Relaxed structures from a DFT study of Ni(CH3CH(CH3)NCHCHNC(CH3)CH3)(iPr-dad) adsorbed on Ni(111)

They can include metastable forms and reference structures, such as a clean host or a free molecule. Learned potentials proposed many of the starting structures, and made any amorphous part.

A slab (C16H31N4Ni101, net moment 62.6 μB), relaxed in rev-vdW-DF2 with the first 50 atoms held:
152
Lattice="12.3637 0 0 -6.1818 10.7072 0 0 0 25" pbc="T T F"
Ni 0 0 6
Ni 2.473 0 6
Ni 4.946 0 6
Ni 7.418 0 6
Ni 9.891 0 6
Ni -1.236 2.141 6
Ni 1.236 2.141 6
Ni 3.709 2.141 6
Ni 6.182 2.141 6
Ni 8.655 2.141 6
Ni -2.473 4.283 6
Ni 0 4.283 6
Ni 2.473 4.283 6
Ni 4.946 4.283 6
Ni 7.418 4.283 6
Ni -3.709 6.424 6
Ni -1.236 6.424 6
Ni 1.236 6.424 6
Ni 3.709 6.424 6
Ni 6.182 6.424 6
Ni -4.946 8.566 6
Ni -2.473 8.566 6
Ni 0 8.566 6
Ni 2.473 8.566 6
Ni 4.946 8.566 6
Ni 0 1.428 8.019
Ni 2.473 1.428 8.019
Ni 4.946 1.428 8.019
Ni 7.418 1.428 8.019
Ni 9.891 1.428 8.019
Ni -1.236 3.569 8.019
Ni 1.236 3.569 8.019
Ni 3.709 3.569 8.019
Ni 6.182 3.569 8.019
Ni 8.655 3.569 8.019
Ni -2.473 5.71 8.019
Ni 0 5.71 8.019
Ni 2.473 5.71 8.019
Ni 4.946 5.71 8.019
Ni 7.418 5.71 8.019
Ni -3.709 7.852 8.019
Ni -1.236 7.852 8.019
Ni 1.236 7.852 8.019
Ni 3.709 7.852 8.019
Ni 6.182 7.852 8.019
Ni -4.946 9.993 8.019
Ni -2.473 9.993 8.019
Ni 0 9.993 8.019
Ni 2.473 9.993 8.019
Ni 4.946 9.993 8.019
Ni 1.211 0.708 10.044
Ni 3.706 0.721 10.005
Ni 6.206 0.712 10.038
Ni 9.887 2.846 10.024
Ni -0.003 2.856 10.019
Ni 2.463 2.857 10.018
Ni 4.948 2.853 10.023
Ni 7.423 2.853 10.023
Ni -1.235 5.005 10.024
Ni 3.709 4.994 10.013
Ni 6.183 5.012 10.049
Ni 8.65 4.999 10.019
Ni -2.471 7.141 10.019
Ni 2.459 7.134 10.027
Ni 4.95 7.128 10.024
Ni -3.708 9.286 10.012
Ni -1.223 9.275 10.027
Ni 1.229 9.29 10.027
Ni 3.733 9.293 10.048
Ni 6.176 9.286 10.032
Ni 8.664 0.685 10.116
Ni 11.122 0.698 10.072
Ni 1.234 5.028 10.056
Ni 7.403 7.145 10.051
Ni 0.014 7.157 10.093
Ni 2.486 8.556 11.923
Ni 2.485 0.033 11.999
Ni 4.893 0.046 11.963
Ni -1.233 2.18 12.001
Ni 1.238 2.156 12.016
Ni 3.698 2.166 12.018
Ni 6.181 2.163 12.016
Ni 8.627 2.163 12.023
Ni -0.014 4.282 12.004
Ni 2.473 4.269 12.001
Ni 4.949 4.272 12.01
Ni 7.421 4.287 12.026
Ni 9.88 4.298 12.013
Ni -3.698 6.42 12.011
Ni -1.262 6.435 12.025
Ni 3.684 6.392 11.986
Ni 4.995 8.472 12.04
Ni -4.894 8.599 12.009
Ni -2.479 8.564 11.994
Ni -0.011 8.6 12.15
Ni 1.214 6.442 12.236
Ni 6.202 6.398 12.204
Ni -6.168 10.704 12.186
Ni 1.217 10.689 12.193
Ni 9.896 0.057 12.259
N 0.576 9.612 13.723
H -1.278 10.614 13.85
N 5.411 8.272 13.976
Ni 3.484 8.826 14.008
C 6.265 9.389 13.972
H 0.416 4.656 14.128
N 1.216 6.568 14.119
C 5.981 6.958 14.137
C 5.624 10.666 14.124
H 10.227 2.765 14.151
N 4.216 10.683 14.164
H 3.985 6.097 14.31
H -5.075 9.286 14.348
H -4.227 7.418 14.393
C 1.603 9.023 14.549
C -0.506 10.228 14.569
H -0.011 0.746 14.653
H 6.598 1.483 14.723
H 5.309 4.982 14.743
H 2.722 4.296 14.807
C 4.974 6.029 14.791
C 1.682 7.601 14.837
H -1.562 8.35 14.795
C 0.825 5.351 14.893
C 7.308 6.889 14.888
H 8.737 0.909 14.959
H 7.611 5.837 14.978
C 9.811 0.884 15.19
C 10.328 2.321 15.16
H -1.166 6.105 15.325
C 6.112 0.741 15.378
C -1.227 9.19 15.424
H -0.98 2.397 15.467
H 1.727 9.59 15.484
C 1.99 4.627 15.56
H 5.219 1.214 15.817
H 9.732 2.937 15.852
C -0.314 5.663 15.864
H 4.848 6.313 15.858
H 7.182 7.304 15.91
H 1.985 7.379 15.873
H -2.11 9.65 15.895
H 1.611 3.731 16.076
H 6.789 0.483 16.207
H -0.579 8.798 16.223
H -0.655 4.734 16.346
H 2.503 5.253 16.307
C 10.028 0.287 16.587
H 3.489 9.955 16.645
H 0.003 6.36 16.656
H 11.099 0.287 16.844
H 9.498 0.886 17.344

A slab (C16H31N4Ni101, net moment 62.2 μB), relaxed in rev-vdW-DF2 with the first 50 atoms held:
152
Lattice="12.3637 0 0 -6.1818 10.7072 0 0 0 25" pbc="T T F"
Ni 0 0 6
Ni 2.473 0 6
Ni 4.946 0 6
Ni 7.418 0 6
Ni 9.891 0 6
Ni -1.236 2.141 6
Ni 1.236 2.141 6
Ni 3.709 2.141 6
Ni 6.182 2.141 6
Ni 8.655 2.141 6
Ni -2.473 4.283 6
Ni 0 4.283 6
Ni 2.473 4.283 6
Ni 4.946 4.283 6
Ni 7.418 4.283 6
Ni -3.709 6.424 6
Ni -1.236 6.424 6
Ni 1.236 6.424 6
Ni 3.709 6.424 6
Ni 6.182 6.424 6
Ni -4.946 8.566 6
Ni -2.473 8.566 6
Ni 0 8.566 6
Ni 2.473 8.566 6
Ni 4.946 8.566 6
Ni 0 1.428 8.019
Ni 2.473 1.428 8.019
Ni 4.946 1.428 8.019
Ni 7.418 1.428 8.019
Ni 9.891 1.428 8.019
Ni -1.236 3.569 8.019
Ni 1.236 3.569 8.019
Ni 3.709 3.569 8.019
Ni 6.182 3.569 8.019
Ni 8.655 3.569 8.019
Ni -2.473 5.71 8.019
Ni 0 5.71 8.019
Ni 2.473 5.71 8.019
Ni 4.946 5.71 8.019
Ni 7.418 5.71 8.019
Ni -3.709 7.852 8.019
Ni -1.236 7.852 8.019
Ni 1.236 7.852 8.019
Ni 3.709 7.852 8.019
Ni 6.182 7.852 8.019
Ni -4.946 9.993 8.019
Ni -2.473 9.993 8.019
Ni 0 9.993 8.019
Ni 2.473 9.993 8.019
Ni 4.946 9.993 8.019
Ni 3.697 0.717 10.017
Ni 8.645 0.706 10.034
Ni 11.132 0.718 10.013
Ni 0.012 2.85 10.035
Ni 4.965 2.85 10.03
Ni 9.883 2.856 10.016
Ni -1.227 5 10.022
Ni 6.184 4.999 10.015
Ni 8.655 4.996 10.02
Ni -2.472 7.142 10.018
Ni 2.47 7.141 10.025
Ni 4.945 7.135 10.021
Ni 7.423 7.147 10.022
Ni -1.223 9.271 10.03
Ni 3.705 9.28 10.021
Ni 6.185 9.286 10.02
Ni 1.25 0.727 10.07
Ni 6.192 0.715 10.055
Ni 7.399 2.841 10.055
Ni 2.458 2.862 10.054
Ni 1.253 4.991 10.06
Ni 3.693 4.981 10.052
Ni 0.005 7.161 10.065
Ni -3.707 9.314 10.063
Ni 1.224 9.286 10.065
Ni 3.736 2.181 11.949
Ni 11.084 2.145 12
Ni 8.676 2.154 12.006
Ni -0.035 4.296 12.007
Ni 4.981 4.307 11.995
Ni 7.425 4.303 12.01
Ni 9.883 4.291 12.014
Ni -1.248 6.42 12.015
Ni 1.239 6.439 12.018
Ni 3.721 6.438 12.01
Ni 6.188 6.434 12.018
Ni 8.647 6.423 12.018
Ni -2.494 8.541 12.003
Ni 2.498 8.55 12.023
Ni 4.944 8.556 12.021
Ni 7.407 8.557 12.013
Ni -1.274 10.664 11.951
Ni 3.743 10.701 12.004
Ni 6.152 10.682 12.002
Ni 7.472 0.003 12.138
Ni 2.475 0.009 12.223
Ni 1.161 2.131 12.159
Ni 6.183 2.145 12.223
Ni 2.504 4.296 12.207
Ni -0.026 8.581 12.234
Ni 4.354 1.079 13.929
C 7.262 0.717 14.022
C 1.303 2.843 14.005
C 1.077 9.97 14.04
C 1.417 1.407 14.083
N 6.161 1.592 14.129
N 2.359 3.814 14.05
N -0.014 9.119 14.089
N 2.549 0.577 14.162
H 7.342 4.226 14.206
H -0.927 6.436 14.165
H -4.949 8.735 14.19
H 4.476 5.335 14.312
H 0.485 0.937 14.431
H 8.21 1.135 14.39
H 0.342 3.234 14.372
H 2.039 9.56 14.416
H 3.247 6.4 14.994
H 1.123 7.557 14.964
H -2.79 9.614 15.039
H 8.422 3.106 15.08
C 7.438 3.598 15.113
C -0.966 7.043 15.091
H -1.957 7.522 15.136
C 0.148 8.077 15.128
C 6.28 2.611 15.231
H 5.341 3.186 15.162
C 2.78 4.323 15.17
C 3.769 5.438 15.157
C -4.9 9.27 15.158
C -3.7 10.211 15.219
H 6.501 9.781 15.312
H -0.872 6.347 15.941
H -4.796 8.507 15.947
H 7.429 4.276 15.982
H 4.319 5.503 16.107
H 1.532 3.072 16.435
C 2.266 3.882 16.507
C 0.185 8.745 16.511
C 2.571 0.145 16.608
C 6.327 1.895 16.586
H 0.998 9.481 16.585
H 3.407 0.857 16.665
H 5.531 1.141 16.666
H 7.292 1.383 16.725
H -0.767 9.265 16.704
H 1.642 0.685 16.849
H 1.804 4.743 17.021
H 3.103 3.551 17.143
H 0.334 7.988 17.296
H 6.21 2.622 17.404
H -3.464 10.077 17.376

A slab (C16H31N4Ni101, net moment 62.2 μB), relaxed in rev-vdW-DF2 with the first 50 atoms held:
152
Lattice="12.3637 0 0 -6.1818 10.7072 0 0 0 25" pbc="T T F"
Ni 0 0 6
Ni 2.473 0 6
Ni 4.946 0 6
Ni 7.418 0 6
Ni 9.891 0 6
Ni -1.236 2.141 6
Ni 1.236 2.141 6
Ni 3.709 2.141 6
Ni 6.182 2.141 6
Ni 8.655 2.141 6
Ni -2.473 4.283 6
Ni 0 4.283 6
Ni 2.473 4.283 6
Ni 4.946 4.283 6
Ni 7.418 4.283 6
Ni -3.709 6.424 6
Ni -1.236 6.424 6
Ni 1.236 6.424 6
Ni 3.709 6.424 6
Ni 6.182 6.424 6
Ni -4.946 8.566 6
Ni -2.473 8.566 6
Ni 0 8.566 6
Ni 2.473 8.566 6
Ni 4.946 8.566 6
Ni 0 1.428 8.019
Ni 2.473 1.428 8.019
Ni 4.946 1.428 8.019
Ni 7.418 1.428 8.019
Ni 9.891 1.428 8.019
Ni -1.236 3.569 8.019
Ni 1.236 3.569 8.019
Ni 3.709 3.569 8.019
Ni 6.182 3.569 8.019
Ni 8.655 3.569 8.019
Ni -2.473 5.71 8.019
Ni 0 5.71 8.019
Ni 2.473 5.71 8.019
Ni 4.946 5.71 8.019
Ni 7.418 5.71 8.019
Ni -3.709 7.852 8.019
Ni -1.236 7.852 8.019
Ni 1.236 7.852 8.019
Ni 3.709 7.852 8.019
Ni 6.182 7.852 8.019
Ni -4.946 9.993 8.019
Ni -2.473 9.993 8.019
Ni 0 9.993 8.019
Ni 2.473 9.993 8.019
Ni 4.946 9.993 8.019
Ni 1.238 0.716 10.015
Ni 3.709 0.713 10.019
Ni 6.191 0.717 10.022
Ni 0 2.852 10.021
Ni 2.478 2.864 10.022
Ni 4.947 2.859 10.017
Ni 9.888 2.858 10.025
Ni -1.241 4.997 10.021
Ni 1.239 5.003 10.02
Ni 6.196 4.988 10.03
Ni -2.482 7.13 10.034
Ni 0.004 7.142 10.013
Ni 4.934 7.141 10.016
Ni -1.244 9.28 10.016
Ni 1.248 9.275 10.035
Ni 6.201 9.275 10.03
Ni 8.671 0.708 10.06
Ni 11.111 0.698 10.052
Ni 7.423 2.878 10.065
Ni 3.712 5.031 10.063
Ni 8.642 5.003 10.065
Ni 7.429 7.139 10.054
Ni 2.487 7.151 10.07
Ni -3.729 9.266 10.055
Ni 3.695 9.287 10.054
Ni 4.973 8.605 11.949
Ni 0.035 0.024 11.995
Ni 2.48 0.021 12.01
Ni 4.937 0.008 12.014
Ni 7.383 0.013 12.007
Ni 3.701 2.14 12.017
Ni 6.17 2.137 12.015
Ni -1.225 2.155 12.01
Ni 1.242 2.151 12.018
Ni 8.657 2.156 12.018
Ni -2.448 4.268 12.023
Ni -0.002 4.273 12.021
Ni 2.462 4.274 12.013
Ni 4.925 4.258 12.003
Ni -1.203 6.418 12.004
Ni 1.206 6.399 12.002
Ni 6.144 6.381 11.951
Ni -2.451 8.578 12.006
Ni -0.044 8.569 12
Ni -3.655 6.427 12.138
Ni 9.922 0.013 12.207
Ni 7.392 4.298 12.234
Ni 3.711 6.433 12.224
Ni -4.944 8.569 12.222
Ni 2.398 8.555 12.159
Ni 5.59 7.503 13.929
C 8.495 5.688 14.041
C -3.867 7.143 14.023
C 2.539 9.267 14.005
N 7.404 4.837 14.09
C 2.652 7.832 14.083
N 7.396 8.018 14.128
N 3.594 10.239 14.051
H 6.489 2.156 14.166
H 2.497 4.432 14.189
N 3.785 7.001 14.162
H -3.765 10.64 14.206
H -0.474 1.058 14.311
H -2.907 5.279 14.417
H 1.721 7.361 14.431
H -2.918 7.561 14.391
H 1.578 9.658 14.372
H 10.66 2.12 14.997
H 8.541 3.276 14.965
H 4.633 5.339 15.05
C 6.451 2.763 15.093
H 5.46 3.242 15.139
C 7.566 3.796 15.129
H -2.703 9.519 15.1
H 6.58 9.621 15.149
C -3.684 10.018 15.117
C 10.196 0.042 15.17
C 11.183 1.158 15.157
C 2.525 4.979 15.151
C 3.716 5.93 15.221
C -4.85 9.04 15.228
H 1.556 5.485 15.282
H 6.545 2.067 15.942
H 2.62 4.226 15.95
H -3.699 10.701 15.982
H -0.629 1.223 16.107
H 2.769 9.496 16.436
C 7.603 4.466 16.511
C 3.501 10.308 16.507
H 8.417 5.201 16.585
C 3.788 6.574 16.61
C 7.543 8.327 16.585
H 6.652 4.987 16.704
H 4.616 7.295 16.672
H 6.74 7.581 16.661
H -3.861 7.806 16.732
H 2.851 7.104 16.843
H 9.219 0.46 17.021
H 4.339 9.979 17.143
H 7.751 3.709 17.298
H 3.939 5.801 17.38
H -4.936 9.057 17.4

A slab (C16H31N4Ni101, net moment 62.6 μB), relaxed in rev-vdW-DF2 with the first 50 atoms held:
152
Lattice="12.3637 0 0 -6.1818 10.7072 0 0 0 25" pbc="T T F"
Ni 0 0 6
Ni 2.473 0 6
Ni 4.946 0 6
Ni 7.418 0 6
Ni 9.891 0 6
Ni -1.236 2.141 6
Ni 1.236 2.141 6
Ni 3.709 2.141 6
Ni 6.182 2.141 6
Ni 8.655 2.141 6
Ni -2.473 4.283 6
Ni 0 4.283 6
Ni 2.473 4.283 6
Ni 4.946 4.283 6
Ni 7.418 4.283 6
Ni -3.709 6.424 6
Ni -1.236 6.424 6
Ni 1.236 6.424 6
Ni 3.709 6.424 6
Ni 6.182 6.424 6
Ni -4.946 8.566 6
Ni -2.473 8.566 6
Ni 0 8.566 6
Ni 2.473 8.566 6
Ni 4.946 8.566 6
Ni 0 1.428 8.019
Ni 2.473 1.428 8.019
Ni 4.946 1.428 8.019
Ni 7.418 1.428 8.019
Ni 9.891 1.428 8.019
Ni -1.236 3.569 8.019
Ni 1.236 3.569 8.019
Ni 3.709 3.569 8.019
Ni 6.182 3.569 8.019
Ni 8.655 3.569 8.019
Ni -2.473 5.71 8.019
Ni 0 5.71 8.019
Ni 2.473 5.71 8.019
Ni 4.946 5.71 8.019
Ni 7.418 5.71 8.019
Ni -3.709 7.852 8.019
Ni -1.236 7.852 8.019
Ni 1.236 7.852 8.019
Ni 3.709 7.852 8.019
Ni 6.182 7.852 8.019
Ni -4.946 9.993 8.019
Ni -2.473 9.993 8.019
Ni 0 9.993 8.019
Ni 2.473 9.993 8.019
Ni 4.946 9.993 8.019
Ni 1.232 0.72 10.023
Ni 3.702 0.714 10.023
Ni 6.183 0.711 10.011
Ni 11.13 0.717 10.025
Ni 7.431 2.846 10.032
Ni 9.887 2.841 10.046
Ni 2.467 2.862 10.024
Ni 4.947 2.862 10.022
Ni 3.697 5.001 10.017
Ni 6.176 5.015 10.031
Ni 8.658 4.996 10.029
Ni -0.003 7.138 10.005
Ni 2.473 7.138 10.018
Ni 4.963 7.127 10.041
Ni 7.427 7.136 10.042
Ni -2.484 7.157 10.041
Ni -1.256 9.271 10.047
Ni 1.239 9.283 10.016
Ni 3.715 9.277 10.009
Ni 6.201 9.271 10.039
Ni 8.657 0.733 10.054
Ni -0.007 2.882 10.065
Ni -1.258 4.977 10.08
Ni 1.199 4.988 10.073
Ni -3.712 9.269 10.079
Ni 2.459 0.033 12.017
Ni 4.957 0.038 11.995
Ni 6.15 2.133 11.998
Ni 1.266 2.151 12.019
Ni 3.706 2.16 12.026
Ni 2.476 4.293 12.018
Ni 4.918 4.3 12.01
Ni 7.344 4.269 11.963
Ni 3.707 6.426 12.012
Ni -1.2 6.481 11.968
Ni 1.26 6.459 12.004
Ni 0.033 8.576 11.996
Ni 2.475 8.568 12.024
Ni 4.911 8.577 11.991
Ni -6.168 10.694 12.012
Ni 1.224 10.69 12.008
Ni 3.713 10.669 11.993
Ni -1.182 2.084 12.058
Ni 9.789 4.204 12.073
Ni -3.66 6.382 12.062
Ni 6.228 6.422 12.142
Ni 7.416 8.556 12.137
Ni 8.596 2.088 12.225
Ni -2.441 8.636 12.196
Ni -0.01 4.332 12.322
N 7.13 7.353 13.629
N 9.595 3.043 13.801
Ni -2.232 5.702 13.904
C 10.889 2.508 13.957
H 5.249 8.098 14.098
N -2.433 8.655 14.098
H -1.193 10.314 14.081
C 8.486 2.323 14.232
C -0.394 3.454 14.192
H 7.21 4.098 14.183
C 8.369 6.748 14.175
H 2.256 4.74 14.285
N -0.562 4.803 14.32
H 10.997 1.568 14.513
H 9.376 0.338 14.57
H 0.519 3.004 14.598
H 6.383 2.609 14.708
H 0.499 6.534 14.74
C 6.119 7.726 14.684
C 7.336 3.158 14.75
H 5.28 5.724 14.833
C -2.959 7.628 14.756
H 2.764 0.319 14.903
H 8.098 5.955 14.9
C -1.701 9.699 14.858
C 8.674 1.048 15.031
H -5.428 9.715 14.952
H 7.705 0.537 15.108
C 0.419 5.529 15.186
H 0.123 8.565 15.168
C 1.822 4.936 15.283
C 5.628 6.53 15.499
C 6.585 8.876 15.57
C -2.66 10.629 15.597
H 7.537 3.425 15.81
H 2.477 5.667 15.781
H -2.785 7.568 15.842
C -0.603 9.143 15.76
H 1.853 4.006 15.872
H 4.083 0.774 16.012
H 9.021 1.285 16.057
H 4.783 6.848 16.129
H 6.406 6.133 16.17
H 7.396 8.568 16.248
H 5.743 9.223 16.19
H -0.069 9.979 16.237
H -3.169 10.111 16.425
H -1.207 6.067 16.542
C -0.199 5.63 16.585
H -1.002 8.507 16.565
H -0.279 4.628 17.036
H 0.43 6.254 17.238
